Relaxed structures from a DFT study of a vacancy of Se beside a vacancy of Se across the layer in free-standing monolayer 1T-SnSe2

They can include metastable forms and reference structures, such as a clean host or a free molecule. Learned potentials proposed many of the starting structures, and made any amorphous part.

A slab (Se70Sn36, charge +1, net moment 1 μB), relaxed in rev-vdW-DF2:
106
Lattice="23.0873 0 0 -11.5437 19.9942 0 0 0 19" pbc="T T F"
Se 19 4.581 7.551
Se 21.133 1.14 7.694
Se -0.041 4.457 7.693
Se 17.286 1.106 7.773
Se 15.285 4.467 7.793
Se 1.95 7.748 7.846
Se -1.934 7.805 7.772
Se 17.242 7.857 7.793
Se 7.733 17.766 7.848
Se 13.435 1.111 7.877
Se 11.483 4.437 7.904
Se 5.751 7.727 7.911
Se 9.585 7.771 7.903
Se 13.413 7.808 7.861
Se -3.864 11.138 7.877
Se 0.019 11.107 7.87
Se 3.854 11.096 7.894
Se 7.692 11.111 7.899
Se 11.53 11.142 7.904
Se 15.368 11.165 7.904
Se -1.915 14.45 7.943
Se 1.937 14.434 7.907
Se 5.786 14.442 7.895
Se 9.651 14.484 7.912
Se -0.003 17.762 7.943
Se 3.859 17.757 7.871
Se 9.583 1.084 7.981
Se 3.839 4.32 7.957
Se 7.646 4.39 7.974
Se -5.767 14.487 7.981
Se 13.489 14.511 7.974
Se 11.646 17.842 7.957
Se -3.848 17.773 8.064
Se 5.68 1.013 8.175
Se -7.656 17.902 8.175
Sn 20.901 3.485 8.917
Sn 17.231 3.354 9.322
Sn 19.18 6.729 9.322
Sn 15.397 0.002 9.441
Sn 19.242 0.028 9.364
Sn -0.022 6.65 9.362
Sn 15.347 6.691 9.411
Sn -1.923 9.992 9.44
Sn 0.039 0.069 9.499
Sn 1.885 3.264 9.499
Sn 13.436 3.343 9.468
Sn 3.825 6.626 9.499
Sn 7.678 6.654 9.524
Sn 11.516 6.675 9.491
Sn 1.922 9.977 9.475
Sn 5.765 9.985 9.5
Sn 9.607 10.005 9.498
Sn 13.446 10.017 9.491
Sn 17.291 10.02 9.468
Sn -3.824 13.308 9.533
Sn 0.022 13.311 9.509
Sn 3.861 13.323 9.503
Sn 7.703 13.342 9.501
Sn 11.545 13.351 9.525
Sn 1.951 16.653 9.51
Sn 5.789 16.674 9.477
Sn 9.643 16.702 9.5
Sn 0.031 19.985 9.533
Sn 5.769 3.306 9.636
Sn 9.614 3.331 9.56
Sn -7.697 13.336 9.56
Sn -1.879 16.637 9.59
Sn -9.597 16.678 9.637
Sn -5.712 16.6 9.678
Sn -3.763 19.975 9.678
Sn -7.433 19.844 10.083
Se 19.332 2.321 10.825
Se -1.963 5.427 10.825
Se 17.316 5.555 10.936
Se 15.429 2.25 11.02
Se 1.821 5.484 11.041
Se -3.853 8.841 11.019
Se -0.021 8.816 11.025
Se 5.822 18.938 11.027
Se 9.63 19.008 11.042
Se 11.577 2.223 11.124
Se 9.609 5.571 11.13
Se 13.471 5.567 11.058
Se 3.816 8.844 11.088
Se 7.682 8.886 11.106
Se 11.53 8.895 11.094
Se 15.383 8.879 11.058
Se -5.756 12.19 11.124
Se -1.9 12.163 11.096
Se 1.937 12.186 11.097
Se 5.775 12.217 11.102
Se 9.614 12.232 11.106
Se 13.448 12.221 11.13
Se 0.054 15.52 11.14
Se 3.883 15.557 11.097
Se 7.717 15.601 11.089
Se 1.984 18.891 11.097
Se 7.725 2.228 11.227
Se 5.734 5.562 11.152
Se -7.686 15.524 11.228
Se -3.775 15.472 11.208
Se 11.519 15.581 11.153
Se -1.818 18.861 11.208
Se 3.88 2.194 11.306
Se -9.579 18.872 11.305
Se -5.533 18.746 11.449

A slab (Se70Sn36), relaxed in rev-vdW-DF2:
106
Lattice="23.0873 0 0 -11.5437 19.9942 0 0 0 19" pbc="T T F"
Se -0.1 4.52 7.538
Se 18.98 4.572 7.511
Se 21.108 1.103 7.691
Se -1.953 7.838 7.71
Se 17.272 1.085 7.765
Se 15.281 4.465 7.79
Se 1.971 7.771 7.759
Se 17.232 7.861 7.779
Se 0.015 11.119 7.827
Se 13.422 1.111 7.875
Se 3.962 4.377 7.864
Se 11.492 4.439 7.916
Se 5.782 7.75 7.886
Se 9.597 7.778 7.917
Se 13.415 7.812 7.876
Se 3.864 11.11 7.862
Se 7.711 11.123 7.908
Se -3.883 11.159 7.866
Se 11.535 11.157 7.943
Se 15.362 11.175 7.929
Se 1.932 14.436 7.888
Se 5.789 14.441 7.896
Se -1.93 14.456 7.938
Se 3.855 17.746 7.861
Se 7.74 17.744 7.872
Se -0.015 17.761 7.938
Se 9.578 1.075 7.99
Se 7.667 4.388 7.983
Se -5.779 14.507 8.013
Se 9.661 14.493 7.968
Se 13.482 14.537 8.055
Se -3.863 17.772 8.089
Se 11.648 17.865 8.106
Se 5.678 0.998 8.206
Se -7.689 17.923 8.264
Sn 20.92 3.466 8.826
Sn -0.014 6.637 9.239
Sn 1.914 3.241 9.287
Sn 17.242 3.342 9.305
Sn 19.191 6.713 9.275
Sn 15.391 0 9.43
Sn 19.244 0.028 9.364
Sn 3.831 6.62 9.428
Sn 15.355 6.686 9.409
Sn -1.925 9.989 9.399
Sn 1.922 9.967 9.413
Sn 13.443 3.341 9.471
Sn 7.68 6.65 9.525
Sn 11.521 6.674 9.508
Sn 5.766 9.984 9.481
Sn 9.61 10.005 9.519
Sn 13.449 10.018 9.518
Sn 17.298 10.013 9.465
Sn -3.831 13.313 9.536
Sn 0.017 13.307 9.483
Sn 3.857 13.32 9.482
Sn 7.701 13.341 9.521
Sn 1.946 16.652 9.493
Sn 5.787 16.675 9.477
Sn 0.023 19.985 9.53
Sn 5.766 3.303 9.638
Sn 9.619 3.331 9.571
Sn -7.696 13.337 9.602
Sn 11.545 13.358 9.589
Sn -1.889 16.639 9.592
Sn 9.635 16.705 9.574
Sn 0.007 0.091 9.716
Sn -5.725 16.613 9.725
Sn -3.776 19.984 9.695
Sn -9.607 16.688 9.762
Sn -7.455 19.86 10.173
Se -1.932 5.402 10.737
Se 19.333 2.333 10.795
Se 1.818 5.461 10.896
Se 17.33 5.553 10.912
Se -0.015 8.788 10.946
Se 15.432 2.256 11.011
Se -3.841 8.818 10.988
Se 3.805 8.832 11.033
Se 5.799 18.938 11.019
Se 11.589 2.22 11.126
Se 5.727 5.581 11.129
Se 9.612 5.579 11.14
Se 13.481 5.565 11.063
Se 7.677 8.884 11.105
Se 11.535 8.889 11.113
Se 15.396 8.869 11.063
Se -5.737 12.167 11.135
Se -1.896 12.15 11.072
Se 1.932 12.169 11.058
Se 5.755 12.202 11.094
Se 9.602 12.216 11.139
Se 0.051 15.513 11.125
Se 3.87 15.548 11.084
Se 7.685 15.575 11.115
Se 1.974 18.887 11.085
Se 9.504 18.947 11.138
Se 7.738 2.246 11.236
Se 13.452 12.206 11.174
Se -3.766 15.464 11.222
Se 11.496 15.554 11.242
Se -1.814 18.86 11.211
Se 3.902 2.228 11.311
Se -7.668 15.487 11.291
Se -9.521 18.805 11.463
Se -5.515 18.754 11.489
